Relaxed point defects in Ba6ZrO8 (Fm-3m)

Each is one defect in a periodic cell, named by the atoms that it adds and removes. Nearby atoms may have rearranged, and its site needn't be the most stable one. Unless it was free, the lattice is the bulk crystal's, which may come from another functional.

One interstitial H atom (Ba24HO32Zr4, charge +1), loosely relaxed in r2SCAN:
61
Lattice="0 10.7747 0 -10.7747 0 0 0 0 10.7747" pbc="T T T"
O -7.44 0 0
H -6.488 0.005 0.007
O -2.307 0 0.002
O -0.005 2.085 0
Ba -8.089 2.76 0.001
O -5.413 3.237 0.001
O -7.579 5.387 0
O -3.257 5.387 0.002
Ba -8.09 8.014 0
O -0.003 0 2.08
O -5.423 5.388 2.152
O -8.12 2.69 2.689
Ba -5.427 2.703 2.703
O -2.721 2.686 2.684
Ba -0.031 2.69 2.69
Ba -8.114 5.389 2.719
Ba -2.727 5.388 2.721
O -8.118 8.087 2.688
Ba -5.426 8.071 2.702
O -2.721 8.091 2.683
Ba -0.029 8.085 2.688
Ba -8.089 0.002 2.76
Ba -2.77 0.001 2.773
O -5.413 0.001 3.237
O -0.031 5.387 3.229
O -7.578 0 5.386
Zr -5.42 0.002 5.385
O -3.255 0.001 5.391
O -5.423 2.158 5.385
Ba -8.114 2.717 5.387
Ba -2.726 2.72 5.386
O -0.031 3.227 5.388
O -8.64 5.387 5.389
O -2.188 5.387 5.387
Zr -0.024 5.389 5.387
O -0.031 7.55 5.385
Ba -8.115 8.056 5.387
Ba -2.725 8.055 5.386
O -5.423 8.62 5.387
O -5.412 0 7.534
O -0.031 5.387 7.545
Ba -8.082 0.002 8.015
Ba -2.769 0.001 8.009
O -8.12 2.69 8.086
Ba -5.427 2.708 8.071
O -2.723 2.686 8.089
Ba -0.032 2.685 8.085
Ba -8.116 5.389 8.057
Ba -2.723 5.388 8.056
O -8.12 8.087 8.087
Ba -5.427 8.067 8.07
O -2.721 8.09 8.089
Ba -0.031 8.089 8.084
O -5.423 5.388 8.62
O -0.002 0 8.691
Zr -0.331 0.001 10.772
Ba -2.767 2.769 10.773
Zr -5.42 5.388 10.773
O -5.415 7.541 10.772
Ba -2.77 8.005 10.773
O -0.008 8.691 10.773

One interstitial H atom (Ba24HO32Zr4, charge -1), loosely relaxed in r2SCAN:
61
Lattice="0 10.7747 0 -10.7747 0 0 0 0 10.7747" pbc="T T T"
Ba -8.102 2.684 0.011
Ba -2.688 2.695 0.002
Ba -8.084 8.087 0
O -8.624 10.77 0.001
O -0.085 10.689 2.036
O -5.385 5.393 2.142
O -8.05 2.726 2.657
Ba -5.397 2.67 2.705
O -2.692 2.692 2.692
Ba -8.093 5.375 2.717
Ba -2.687 5.378 2.683
O -8.084 8.083 2.689
Ba -5.4 8.101 2.68
O -2.704 8.075 2.678
Ba -0.006 8.08 2.677
Ba -2.682 10.773 2.687
Ba -8.189 0.007 2.785
Ba -10.768 2.602 2.785
O -0.007 5.382 3.233
O -5.391 10.77 3.234
H -9.939 0.848 4.534
O -3.195 0.023 5.364
O -5.391 2.154 5.387
Ba -8.19 2.583 5.373
Ba -2.687 2.707 5.386
O -8.622 5.386 5.393
O -2.19 5.447 5.383
Zr -0.009 5.411 5.391
O -10.761 7.577 5.357
Ba -8.082 8.097 5.382
Ba -2.663 8.117 5.371
O -5.336 8.588 5.38
Zr -5.36 10.768 5.391
O -0.084 3.343 5.468
O -7.43 10.696 5.47
O -5.326 0.004 7.569
O -10.772 5.451 7.567
Ba -2.657 0.011 8.04
Ba -10.767 8.125 8.037
O -8.085 2.693 8.076
Ba -5.392 2.704 8.062
O -2.702 2.704 8.082
Ba -0.007 2.703 8.073
Ba -8.082 5.384 8.06
Ba -2.685 5.388 8.081
O -8.072 8.075 8.081
Ba -5.388 8.083 8.073
O -2.702 8.076 8.079
Ba -8.065 10.772 8.081
O -10.751 0.025 8.579
O -5.383 5.396 8.601
O -2.19 0.002 10.711
O -0.002 8.586 10.708
Zr -0.01 10.767 10.744
O -0.009 2.152 10.771
O -5.39 3.235 10.764
O -7.543 5.392 10.765
Zr -5.389 5.389 10.766
O -3.222 5.394 10.767
O -5.387 7.557 10.759
Ba -2.691 8.087 10.766

One interstitial H atom (Ba24HO32Zr4, atomic moments summing to 0.6 μB), relaxed in r2SCAN:
61
Lattice="0 10.7747 0 -10.7747 0 0 0 0 10.7747" pbc="T T T"
O 0.001 0.004 2.14
O -5.387 5.391 2.146
Ba -8.078 0.011 2.683
Ba -2.679 0.005 2.698
Ba -10.766 2.709 2.676
O -8.071 2.706 2.677
Ba -5.382 2.693 2.691
O -2.685 2.7 2.684
Ba -8.079 5.394 2.695
Ba -2.701 5.393 2.686
Ba -10.772 8.091 2.694
O -8.077 8.091 2.684
Ba -5.384 8.085 2.684
O -2.692 8.086 2.689
O -5.379 0 3.223
O -0.003 5.398 3.223
H -10.162 0.653 4.719
O -7.535 0.001 5.383
Zr -5.373 0.003 5.379
O -3.23 0.001 5.384
O -5.382 2.162 5.382
Ba -8.081 2.695 5.371
Ba -2.683 2.69 5.378
O -0.002 3.24 5.381
O -8.615 5.395 5.386
O -2.161 5.391 5.378
Zr 0.001 5.405 5.378
O -0.001 7.546 5.379
Ba -8.086 8.095 5.378
Ba -2.695 8.082 5.382
O -5.385 8.615 5.378
O -5.383 0.006 7.538
O -10.771 5.393 7.537
Ba -8.082 0.004 8.071
Ba -2.695 0.001 8.074
Ba -10.77 2.69 8.066
O -8.076 2.699 8.067
Ba -5.383 2.701 8.075
O -2.691 2.695 8.074
Ba -8.08 5.392 8.075
Ba -2.688 5.386 8.075
Ba -10.774 8.086 8.074
O -8.08 8.085 8.073
Ba -5.389 8.086 8.072
O -2.693 8.081 8.077
O -10.773 0.003 8.616
O -5.383 5.395 8.606
Zr -10.773 0.004 10.752
O -2.16 0.005 10.766
O -0.005 2.162 10.759
Ba -8.083 2.696 10.763
Ba -2.701 2.695 10.765
O -5.389 3.232 10.768
O -7.546 5.389 10.767
Zr -5.388 5.39 10.766
O -3.225 5.393 10.766
O -5.385 7.553 10.761
Ba -8.081 8.077 10.765
Ba -2.691 8.088 10.772
O -10.773 8.616 10.766
O -8.615 10.774 10.765

Mn in place of one Zr atom (Ba24MnO32Zr3, charge +3), loosely relaxed in r2SCAN:
60
Lattice="0 10.7747 0 -10.7747 0 0 0 0 10.7747" pbc="T T T"
Ba -7.959 8.186 0
O -0.073 0 1.735
O -5.383 5.386 2.148
Ba -7.959 -0.001 2.598
O -8.141 2.679 2.678
Ba -5.402 2.702 2.697
O -2.668 2.663 2.657
Ba 0.001 2.743 2.744
Ba -8.052 5.388 2.678
Ba -2.742 5.387 2.748
Ba -10.771 8.028 2.745
O -8.138 8.092 2.68
Ba -5.402 8.066 2.698
O -2.669 8.111 2.658
Ba -2.773 0.001 2.804
O -0.011 5.389 3.212
O -5.341 10.773 3.244
O -7.51 -0.001 5.385
Zr -5.405 0.001 5.385
O -3.174 -0.001 5.386
O -5.381 2.155 5.381
Ba -8.047 2.696 5.385
Ba -2.742 2.739 5.383
O -0.01 3.214 5.386
Zr -10.762 5.389 5.384
O -8.648 5.386 5.384
O -2.153 5.386 5.383
O -0.007 7.562 5.38
Ba -2.741 8.032 5.385
Ba -8.047 8.076 5.386
O -5.379 8.62 5.384
O -5.343 0.001 7.526
O -0.015 5.385 7.556
Ba -2.774 0 7.968
Ba -10.771 2.748 8.021
Ba -2.746 5.388 8.021
Ba -10.773 8.029 8.023
O -8.138 2.681 8.09
Ba -5.403 2.704 8.068
O -2.668 2.664 8.111
Ba -8.056 5.387 8.086
O -8.14 8.094 8.093
Ba -5.401 8.072 8.068
O -2.667 8.111 8.111
Ba -7.963 0.001 8.166
O -5.386 5.388 8.622
O -0.075 0.002 9.032
O -7.585 0 10.769
Mn -0.446 0 10.77
O -0.041 1.726 10.769
Ba -7.962 2.587 10.771
Ba -2.768 2.811 10.772
O -5.338 3.243 10.771
O -7.513 5.384 10.769
Zr -5.402 5.388 10.772
O -3.176 5.385 10.772
O -5.336 7.532 10.769
Ba -2.766 7.958 10.772
O -0.037 9.049 10.77
O -2.117 10.773 10.772

Mn in place of one Zr atom (Ba24MnO32Zr3, charge +1, atomic moments summing to 2 μB), loosely relaxed in r2SCAN:
60
Lattice="0 10.7747 0 -10.7747 0 0 0 0 10.7747" pbc="T T T"
Mn -0.387 0 -0.001
O -0.179 10.773 1.94
O -5.388 5.387 2.147
Ba -8.047 10.773 2.575
Ba 0 2.648 2.731
O -8.119 2.695 2.686
Ba -5.408 2.686 2.689
O -2.691 2.69 2.666
Ba -8.096 5.386 2.661
Ba -2.715 5.386 2.74
Ba -10.773 8.124 2.728
O -8.118 8.077 2.685
Ba -5.41 8.087 2.689
O -2.691 8.085 2.666
Ba -2.761 0.002 2.751
O -5.401 0 3.248
O -0.018 5.387 3.216
O -7.547 -0.001 5.383
Zr -5.435 0.003 5.384
O -5.387 2.167 5.382
Ba -8.061 2.687 5.383
Ba -2.733 2.714 5.384
O -0.01 3.206 5.384
Zr -10.753 5.387 5.383
O -8.632 5.386 5.386
O -2.153 5.386 5.383
O -0.009 7.568 5.381
Ba -8.062 8.087 5.384
Ba -2.731 8.056 5.384
O -5.386 8.612 5.384
O -3.212 10.773 5.386
O -0.018 5.387 7.55
O -5.403 10.774 7.521
Ba -2.767 0.001 8.021
Ba 0 2.644 8.037
Ba -2.711 5.388 8.03
Ba -10.773 8.134 8.034
O -8.119 2.695 8.083
Ba -5.407 2.691 8.077
O -2.69 2.689 8.102
Ba -8.101 5.387 8.111
O -8.119 8.078 8.083
Ba -5.408 8.081 8.076
O -2.69 8.085 8.101
Ba -8.043 10.773 8.195
O -5.388 5.386 8.617
O -0.182 0.002 8.831
O -7.525 0.002 10.773
O -2.121 -0.001 10.773
O -10.647 1.715 10.773
Ba -7.963 2.569 10.773
Ba -2.717 2.782 10.772
O -5.291 3.238 10.771
O -7.502 5.386 10.771
Zr -5.398 5.385 10.769
O -3.158 5.385 10.773
O -5.292 7.532 10.769
Ba -2.719 7.99 10.77
Ba -7.962 8.208 10.771
O -10.643 9.061 10.77

Mn in place of one Zr atom (Ba24MnO32Zr3, charge -1, atomic moments summing to 3.8 μB), relaxed in r2SCAN:
60
Lattice="0 10.7747 0 -10.7747 0 0 0 0 10.7747" pbc="T T T"
O -10.747 3.103 0.023
O -10.755 8.498 0.027
O -5.391 5.383 2.131
Ba -5.379 2.642 2.644
Ba -8.127 5.361 2.619
Ba -10.769 2.679 2.668
O -8.053 2.667 2.669
O -2.707 2.67 2.664
Ba -2.664 5.36 2.677
O -8.059 8.056 2.659
Ba -5.378 8.109 2.657
O -2.698 8.054 2.659
Ba -8.227 10.761 2.736
Ba -2.551 10.764 2.674
Ba -10.764 8.147 2.751
O -0.014 0.026 3.113
O -5.384 10.759 3.23
O -0.003 5.415 3.263
Ba -8.047 8.039 5.349
Ba -2.682 8.1 5.349
O -5.369 2.137 5.378
Ba -2.622 2.617 5.356
Ba -8.101 2.672 5.363
O -10.755 3.258 5.417
Zr -10.768 5.372 5.373
O -8.592 5.369 5.374
O -2.17 5.373 5.37
O -10.755 7.536 5.409
O -5.37 8.585 5.374
O -7.529 10.744 5.381
O -3.235 10.747 5.402
Zr -5.379 10.767 5.358
O -0.008 5.412 7.532
O -5.396 10.755 7.557
Ba -2.712 5.351 8.039
Ba -10.767 8.002 7.995
Ba -8.11 10.759 8.007
O -8.06 2.66 8.053
Ba -5.383 2.665 8.096
O -2.698 2.66 8.054
Ba -8.084 5.348 8.097
O -8.076 8.06 8.06
Ba -5.378 8.068 8.067
O -2.68 8.06 8.058
Ba -2.684 10.757 8.064
Ba -10.767 2.751 8.153
O -0.008 0.029 8.498
O -5.394 5.376 8.585
Mn -10.77 10.401 10.399
O -7.529 5.395 10.744
O -3.234 5.38 10.746
O -5.367 7.56 10.748
O -8.901 10.708 10.696
O -1.864 10.696 10.709
Ba -8.201 2.67 10.76
Ba -2.543 2.733 10.762
O -5.377 3.226 10.754
Zr -5.383 5.359 10.764
Ba -2.649 8.005 10.755
Ba -8.081 8.062 10.759

Mn in place of one Zr atom (Ba24MnO32Zr3, charge -3, atomic moments summing to 3.8 μB), loosely relaxed in r2SCAN:
60
Lattice="0 10.7747 0 -10.7747 0 0 0 0 10.7747" pbc="T T T"
O -0.025 1.96 0.009
O -5.39 3.234 -0.001
O -5.391 7.538 0
O -0.024 10.767 1.96
O -5.391 5.384 2.172
Ba -0.006 2.609 2.637
Ba -8.188 5.382 2.611
Ba -2.599 5.384 2.619
Ba -0.008 8.152 2.624
Ba -8.054 10.77 2.626
O -8.091 2.698 2.698
Ba -5.398 2.713 2.703
O -2.704 2.701 2.698
O -8.086 8.072 2.693
Ba -5.395 8.052 2.714
O -2.705 8.066 2.704
Ba -2.712 10.77 2.652
O -5.387 10.77 3.234
O -0.007 5.376 3.259
O -3.278 0.006 5.372
O -5.397 2.178 5.385
Ba -8.175 2.622 5.385
Ba -2.618 2.642 5.384
O -0.01 3.259 5.395
O -8.605 5.383 5.386
O -2.182 5.395 5.378
Zr -0.001 5.386 5.385
O -0.004 7.513 5.377
Ba -8.177 8.149 5.384
Ba -2.604 8.146 5.38
O -5.386 8.594 5.389
O -7.497 10.773 5.384
Zr -5.388 10.774 5.383
O -5.376 0.001 7.53
O -0.007 5.393 7.51
Ba -8.073 0 8.146
Ba -2.701 0.004 8.096
Ba -0.001 2.631 8.143
O -8.085 2.706 8.068
Ba -5.393 2.703 8.072
O -2.704 2.698 8.073
Ba -2.612 5.388 8.136
O -8.088 8.07 8.073
Ba -5.394 8.072 8.064
O -2.699 8.076 8.066
Ba 0.001 8.15 8.148
Ba -8.181 5.389 8.156
O -5.397 5.387 8.594
O -0.01 0.004 8.818
O -7.716 0.003 10.771
O -2.685 0.006 10.757
Mn -0.143 -0.001 10.773
Ba -8.08 2.615 10.772
Ba -2.693 2.667 10.77
O -7.505 5.389 10.77
Zr -5.396 5.385 10.769
O -3.284 5.391 10.766
Ba -2.699 8.119 10.773
Ba -8.064 8.16 10.77
O -0.028 8.812 10.768

Mn in place of one Zr atom (Ba24MnO32Zr3, charge -2, atomic moments summing to 4.6 μB), relaxed in r2SCAN:
60
Lattice="0 10.7747 0 -10.7747 0 0 0 0 10.7747" pbc="T T T"
O -8.735 0.009 0.014
O -2.03 0.012 0.009
O -5.403 5.379 2.142
Ba -5.38 2.617 2.618
Ba -8.141 5.364 2.584
Ba -2.57 10.764 2.636
Ba -10.764 2.664 2.657
O -8.053 2.686 2.69
O -2.703 2.691 2.685
Ba -2.686 5.37 2.695
Ba -10.77 8.119 2.677
O -8.062 8.055 2.673
Ba -5.378 8.124 2.65
O -2.7 8.052 2.673
Ba -8.231 10.769 2.747
O -0.034 10.759 3.109
O -0.018 5.385 3.246
O -5.391 10.759 3.242
O -5.359 2.15 5.379
Ba -2.617 2.581 5.365
Ba -8.079 2.696 5.366
O -10.745 3.244 5.387
Zr -10.769 5.368 5.367
O -8.592 5.375 5.378
O -2.172 5.375 5.371
O -10.743 7.516 5.364
Ba -8.069 8.04 5.357
Ba -2.626 8.159 5.354
O -5.358 8.589 5.365
O -7.526 10.755 5.406
Zr -5.382 10.77 5.378
O -3.245 10.757 5.432
O -0.018 5.364 7.51
O -5.408 10.744 7.559
Ba -2.692 5.357 8.036
Ba -10.767 8.017 8.022
Ba -8.131 10.758 8.028
Ba -10.764 2.682 8.125
O -8.057 2.673 8.051
Ba -5.379 2.65 8.121
O -2.694 2.675 8.054
O -8.06 8.051 8.052
Ba -5.38 8.059 8.055
O -2.698 8.053 8.051
Ba -2.684 10.759 8.14
Ba -8.13 5.354 8.158
O -0.019 10.705 8.343
O -5.403 5.365 8.586
Mn -10.769 10.439 10.433
O -5.355 7.559 10.739
O -10.743 8.349 10.708
Ba -8.187 2.634 10.766
Ba -2.534 2.745 10.765
O -10.728 3.123 10.759
O -5.371 3.236 10.757
O -7.52 5.427 10.755
Zr -5.381 5.376 10.766
O -3.239 5.404 10.753
Ba -2.633 8.029 10.76
Ba -8.075 8.141 10.757

Mn in place of one Zr atom (Ba24MnO32Zr3, atomic moments summing to 2.9 μB), loosely relaxed in r2SCAN:
60
Lattice="0 10.7747 0 -10.7747 0 0 0 0 10.7747" pbc="T T T"
O -0.049 -0.001 1.932
O -5.389 5.387 2.156
Ba -8.02 0.001 2.593
Ba -2.721 0 2.717
Ba -10.773 2.645 2.663
O -8.108 2.696 2.693
Ba -5.402 2.691 2.677
O -2.696 2.686 2.684
Ba -8.106 5.388 2.66
Ba -2.697 5.386 2.712
Ba -10.772 8.126 2.662
O -8.107 8.079 2.693
Ba -5.401 8.082 2.676
O -2.696 8.087 2.683
O -5.357 -0.001 3.241
O -0.015 5.386 3.213
Zr -5.394 0 5.383
O -3.186 0.001 5.386
O -5.381 2.163 5.382
Ba -8.086 2.679 5.384
Ba -2.702 2.708 5.385
O -0.007 3.214 5.384
Zr -10.764 5.388 5.384
O -8.629 5.385 5.386
O -2.16 5.388 5.382
O -0.011 7.561 5.382
Ba -8.089 8.089 5.383
Ba -2.706 8.068 5.385
O -5.385 8.611 5.383
O -7.521 10.772 5.383
O -5.358 10.774 7.527
O -0.013 5.387 7.554
Ba -2.726 -0.001 8.055
Ba 0 2.642 8.106
O -8.109 2.696 8.074
Ba -5.404 2.695 8.088
O -2.698 2.686 8.086
Ba -8.107 5.388 8.112
Ba -2.691 5.387 8.054
Ba -10.773 8.133 8.103
O -8.108 8.079 8.074
Ba -5.401 8.077 8.088
O -2.696 8.087 8.086
Ba -8.014 0.001 8.178
O -5.386 5.387 8.611
O -0.05 -0.001 8.837
O -2.127 0 10.772
Mn -0.302 -0.001 10.773
O -0.04 1.934 10.772
Ba -8.041 2.578 10.77
Ba -2.704 2.735 10.772
O -5.35 3.242 10.771
O -7.522 5.387 10.771
Zr -5.394 5.389 10.771
O -3.185 5.387 10.771
O -5.35 7.535 10.768
Ba -2.703 8.038 10.772
Ba -8.042 8.192 10.771
O -0.04 8.84 10.772
O -7.635 10.773 10.773

Mn in place of one Zr atom (Ba24MnO32Zr3, charge +2, atomic moments summing to 1 μB), relaxed in r2SCAN:
60
Lattice="0 10.7747 0 -10.7747 0 0 0 0 10.7747" pbc="T T T"
O -0.043 10.773 1.761
O -5.386 5.385 2.15
Ba -7.993 0.003 2.575
O -8.141 2.688 2.684
Ba -5.416 2.68 2.677
O -2.686 2.671 2.664
Ba -0.008 2.732 2.736
Ba -8.058 5.39 2.676
Ba -2.747 5.39 2.743
Ba -0.008 8.038 2.733
O -8.14 8.09 2.684
Ba -5.417 8.087 2.676
O -2.688 8.107 2.665
Ba -2.749 0.003 2.804
O -0.017 5.385 3.212
O -5.334 10.772 3.245
Zr -5.415 0.002 5.385
O -5.388 2.158 5.383
Ba -8.057 2.681 5.384
Ba -2.754 2.744 5.383
O -0.02 3.215 5.385
Zr -10.767 5.39 5.384
O -8.652 5.386 5.384
O -2.166 5.386 5.383
O -0.021 7.563 5.382
Ba -2.753 8.027 5.384
Ba -8.061 8.09 5.385
O -5.388 8.619 5.383
O -7.513 10.773 5.386
O -3.169 10.773 5.386
O -5.335 10.773 7.525
O -0.023 5.386 7.556
Ba -2.75 0.001 7.968
Ba -0.007 2.734 8.032
Ba -2.754 5.389 8.026
Ba -0.008 8.037 8.033
O -8.139 2.688 8.085
Ba -5.415 2.68 8.093
O -2.686 2.67 8.103
Ba -8.063 5.39 8.088
O -8.14 8.09 8.086
Ba -5.415 8.09 8.089
O -2.687 8.106 8.102
Ba -7.995 0.002 8.189
O -5.391 5.386 8.618
O -0.045 10.773 9.009
O -2.136 0.002 10.773
Mn -0.453 0 10.772
O -0.049 1.769 10.772
Ba -8.011 2.575 10.772
Ba -2.745 2.805 10.771
O -5.337 3.244 10.773
O -7.515 5.382 10.769
Zr -5.417 5.389 10.771
O -3.172 5.388 10.773
O -5.339 7.533 10.768
Ba -2.749 7.97 10.771
Ba -8.009 8.198 10.773
O -0.056 9.003 10.772
O -7.552 10.772 10.77

Mn in place of one Zr atom (Ba24MnO32Zr3, charge +4, atomic moments summing to 0.9 μB), loosely relaxed in r2SCAN:
60
Lattice="0 10.7747 0 -10.7747 0 0 0 0 10.7747" pbc="T T T"
Ba -8.022 2.737 -0.001
O -3.208 5.386 -0.001
O -0.009 0 1.748
O -5.39 5.386 2.142
Ba -8.024 0 2.736
O -8.122 2.674 2.675
Ba -5.401 2.689 2.684
O -2.679 2.665 2.665
Ba -0.004 2.735 2.726
Ba -8.064 5.388 2.701
Ba -2.743 5.387 2.743
Ba -0.004 8.038 2.724
O -8.118 8.1 2.673
Ba -5.399 8.078 2.689
O -2.68 8.109 2.664
Ba -2.753 10.773 2.802
O -0.018 5.387 3.219
O -5.364 10.771 3.24
O -7.525 0 5.385
O -5.387 2.143 5.383
Ba -8.061 2.74 5.385
Ba -2.732 2.733 5.385
O -0.012 3.222 5.385
O -8.643 5.388 5.382
O -2.161 5.386 5.385
Zr -0.004 5.393 5.388
O -0.017 7.559 5.383
Ba -8.064 8.038 5.385
Ba -2.736 8.034 5.384
O -5.384 8.627 5.385
Zr -5.389 10.771 5.384
O -3.196 10.774 5.386
O -5.365 0.002 7.531
O -0.019 5.387 7.551
Ba -8.024 0.001 8.027
Ba -2.754 0 7.967
Ba -0.003 2.736 8.043
Ba -2.745 5.387 8.028
Ba -0.004 8.038 8.042
O -8.119 2.674 8.095
Ba -5.399 2.694 8.078
O -2.681 2.664 8.104
Ba -8.066 5.39 8.06
O -8.12 8.101 8.097
Ba -5.398 8.084 8.081
O -2.679 8.108 8.102
O -5.394 5.388 8.626
O -0.014 0.002 9.019
O -2.127 0 10.772
Mn -0.452 0.001 10.771
O -0.006 1.752 10.771
Ba -2.749 2.809 10.771
O -5.357 3.237 10.768
O -7.534 5.383 10.768
Zr -5.383 5.385 10.77
O -5.357 7.538 10.771
Ba -8.023 8.034 10.773
Ba -2.747 7.962 10.771
O -0.003 9.025 10.771
O -7.366 10.773 10.768

N in place of one O atom (Ba24NO31Zr4, charge +1, atomic moments summing to 1.4 μB), relaxed in r2SCAN:
60
Lattice="0 10.7747 0 -10.7747 0 0 0 0 10.7747" pbc="T T T"
O -0.002 2.123 0.004
Ba -2.722 2.725 -0.001
Ba -2.723 8.055 0
O -0.009 8.645 0.004
Zr -0.173 10.769 0.006
O -5.386 5.389 2.147
O -0.009 10.772 2.126
Ba -10.769 2.688 2.695
O -8.074 2.681 2.676
Ba -5.379 2.701 2.694
O -2.685 2.689 2.688
Ba -8.072 5.388 2.733
Ba -2.682 5.385 2.707
Ba -10.771 8.085 2.69
O -8.074 8.095 2.676
Ba -5.379 8.075 2.698
O -2.686 8.083 2.69
Ba -2.725 10.773 2.717
Ba -8.062 0.001 2.815
O -5.399 0.001 3.237
O -10.762 5.385 3.232
O -7.573 0.003 5.375
Zr -5.353 0.001 5.38
O -3.23 0.001 5.383
O -5.381 2.156 5.383
Ba -8.064 2.74 5.383
Ba -2.68 2.707 5.387
O -10.758 3.225 5.392
Zr -10.774 5.385 5.388
O -8.599 5.39 5.385
O -2.148 5.387 5.385
O -10.76 7.544 5.388
Ba -8.07 8.04 5.384
Ba -2.68 8.069 5.388
O -5.384 8.621 5.385
O -5.402 0.001 7.526
O -10.759 5.384 7.544
Ba -8.069 0.001 7.942
Ba -2.721 -0.001 8.049
Ba -8.063 5.389 8.034
Ba -10.766 2.691 8.086
O -8.072 2.681 8.092
Ba -5.377 2.695 8.078
O -2.684 2.688 8.085
Ba -2.683 5.386 8.064
Ba -10.768 8.078 8.087
O -8.074 8.096 8.092
Ba -5.378 8.082 8.074
O -2.684 8.086 8.084
O -5.382 5.389 8.621
O 0.001 10.77 8.656
N -8.531 0.005 10.766
O -2.235 0.002 10.77
Ba -8.067 2.826 10.771
O -5.402 3.242 10.773
O -7.577 5.394 10.769
Zr -5.353 5.391 10.772
O -3.232 5.39 10.774
O -5.4 7.538 10.772
Ba -8.062 7.958 10.771

N in place of one O atom (Ba24NO31Zr4, charge +3), loosely relaxed in r2SCAN:
60
Lattice="0 10.7747 0 -10.7747 0 0 0 0 10.7747" pbc="T T T"
O -3.236 5.319 0.034
Zr -5.352 5.352 0.011
O -5.419 7.498 0.04
Ba -8.055 7.852 0.014
Ba -2.787 7.93 0.034
O -0.005 8.553 0.059
O -2.337 10.67 0.105
Zr -0.372 10.494 0.281
O -5.394 5.331 2.152
O -0.008 10.72 2.223
O -8.065 2.63 2.567
O -2.622 2.652 2.642
Ba -5.353 2.658 2.684
Ba -8.041 5.361 2.729
O -8.072 8.115 2.654
O -2.672 8.068 2.7
Ba -10.747 2.721 2.761
Ba -2.719 5.348 2.755
Ba -5.387 8.023 2.751
Ba 0 7.971 2.803
Ba -2.796 10.735 2.842
Ba -8.06 10.755 2.931
O -10.759 5.358 3.239
O -5.425 10.731 3.28
Ba -7.972 2.775 5.344
O -10.709 3.221 5.34
O -7.561 0.023 5.438
O -5.333 2.138 5.359
Ba -2.664 2.688 5.384
Zr -10.749 5.393 5.375
O -8.579 5.41 5.363
O -2.114 5.356 5.418
O -10.758 7.534 5.418
Ba -8.042 8.044 5.411
Ba -2.713 8.025 5.42
O -5.392 8.618 5.444
Zr -5.351 10.763 5.419
O -3.234 10.742 5.458
O -10.712 5.42 7.546
O -5.362 0.027 7.582
Ba -10.681 2.821 7.935
Ba -7.947 0.063 7.961
O -7.957 2.786 7.981
Ba -5.308 2.762 8.014
Ba -7.978 5.425 8
Ba -2.753 0.009 8.089
O -2.579 2.692 8.073
Ba -2.665 5.382 8.081
Ba -10.745 8.009 8.057
Ba -5.353 8.078 8.111
O -2.62 8.122 8.114
O -8.065 8.198 8.138
O -5.335 5.41 8.639
O -10.687 0.204 8.884
N -9.829 0.924 9.853
O -10.713 1.896 10.55
Ba -7.958 2.819 10.707
O -5.369 3.188 10.743
O -7.564 5.346 10.749
Ba -2.749 2.692 10.759

N in place of one O atom (Ba24NO31Zr4, atomic moments summing to 0.7 μB), loosely relaxed in r2SCAN:
60
Lattice="0 10.7747 0 -10.7747 0 0 0 0 10.7747" pbc="T T T"
Ba -8.032 2.668 0.003
Ba -2.689 2.72 -0.001
O -5.361 3.232 -0.001
Ba -2.686 8.062 0.001
O -10.735 8.636 0
Zr -0.055 10.773 0
O -5.39 5.389 2.153
O -0.058 10.771 2.163
Ba -8.089 5.389 2.647
Ba -10.77 2.697 2.686
O -8.081 2.698 2.694
Ba -5.391 2.679 2.684
O -2.691 2.696 2.691
Ba -2.71 5.386 2.714
O -8.083 8.082 2.693
Ba -5.391 8.099 2.685
O -2.693 8.075 2.692
Ba -0.001 8.073 2.689
Ba -2.714 10.771 2.686
Ba -8.138 0.005 2.805
O -5.407 0.002 3.237
O -0.011 5.385 3.229
O -7.536 0.001 5.382
Zr -5.386 0 5.385
O -3.225 0.002 5.385
O -5.369 2.165 5.384
Ba -8.05 2.75 5.388
Ba -2.681 2.681 5.389
O -10.758 3.224 5.384
O -8.615 5.389 5.384
O -2.161 5.389 5.383
Zr -0.002 5.386 5.386
O -10.76 7.547 5.385
Ba -8.053 8.028 5.387
Ba -2.681 8.098 5.386
O -5.371 8.611 5.386
O -5.407 0.002 7.533
O -0.013 5.389 7.541
Ba -8.139 10.773 7.96
Ba -10.773 2.704 8.078
O -8.081 2.696 8.081
Ba -5.388 2.677 8.086
O -2.691 2.696 8.083
Ba -8.09 5.388 8.12
Ba -2.714 5.383 8.055
Ba -10.771 8.076 8.085
O -8.082 8.079 8.079
Ba -5.392 8.102 8.085
O -2.692 8.074 8.082
Ba -2.712 10.773 8.082
O -0.058 0 8.61
O -5.393 5.39 8.619
O -2.188 0.002 10.771
O -10.734 2.134 10.769
O -7.557 5.39 10.77
Zr -5.374 5.388 10.773
O -3.226 5.39 10.773
O -5.357 7.542 10.771
Ba -8.029 8.111 10.772
N -8.506 10.773 10.771
